Mg2Si2SbPAs2 (C2)

This crystal was built from CdSiPAs (I212121; itself a constructed crystal) by replacing 50% of the P by Sb in an ordered pattern, then replacing Cd by Mg.

How was it computed?
VASP relaxed the cell in r2SCAN, with PBE PAW potentials (Mg, Si, P, As, Sb), a 450 eV cutoff, Gaussian smearing of 0.1 eV. That geometry also served for the hybrid HSE06 (VASP). A copy was also relaxed with PBEsol (GPAW).

Computing times, on virtual CPUs of a shared Intel Xeon server
Method | k-points | One run
r2SCAN (VASP) | 8×8×8 | not given
r2SCAN (GPAW) | 8×8×8 | 17 min on 8 CPUs
PBEsol (GPAW) | 8×8×8 | 4.1 min on 8 CPUs
HSE06 (VASP) | 8×8×8 | not given
One run is the wall time to compute the 8-atom cell from scratch, at fixed geometry with those k-points, plus any analysis of its bands, orbitals and charges, which differs between methods. HSE06 (VASP) takes its exact exchange from every second k-point along each axis.

Spin-orbit coupling is left out of the properties listed below, though the crystal holds Sb. The formation energy's elemental references include orthorhombic P.

Where are the atoms?
{"space_group": "C2 (No. 5)", "abc_angstrom": [12.192, 5.972, 6.008], "angles": [90, 117.7, 90], "sites": [["Si", "4c", 0.3731, 0.2325, 0.1063], ["Sb", "2b", 0, 0.9674, 0.5], ["P", "2a", 0, 0.5348, 0], ["As", "4c", 0.2498, 0.9932, 0.212], ["Mg", "4c", 0.1304, 0.2732, 0.3594]]}

What is known of its stability?
At 0 K, the machine-learned potential PET-OMAD-S finds no imaginary vibration in a supercell of 64 atoms.

What does the calculation predict?
Property | Method and value
Band gap (eV) | r2SCAN gives 1.26, HSE06 gives 1.57, PBEsol gives 0.84
Formation energy (eV/atom) | r2SCAN gives −0.352, PBEsol gives −0.241
Volume per atom (Å³) | r2SCAN gives 24.21, PBEsol gives 24.09
Harmonic-mean electron mass (m_e) | r2SCAN gives 0.294, PBEsol gives 0.265

In r2SCAN the gap is direct; the valence edge is mainly As p and Sb p.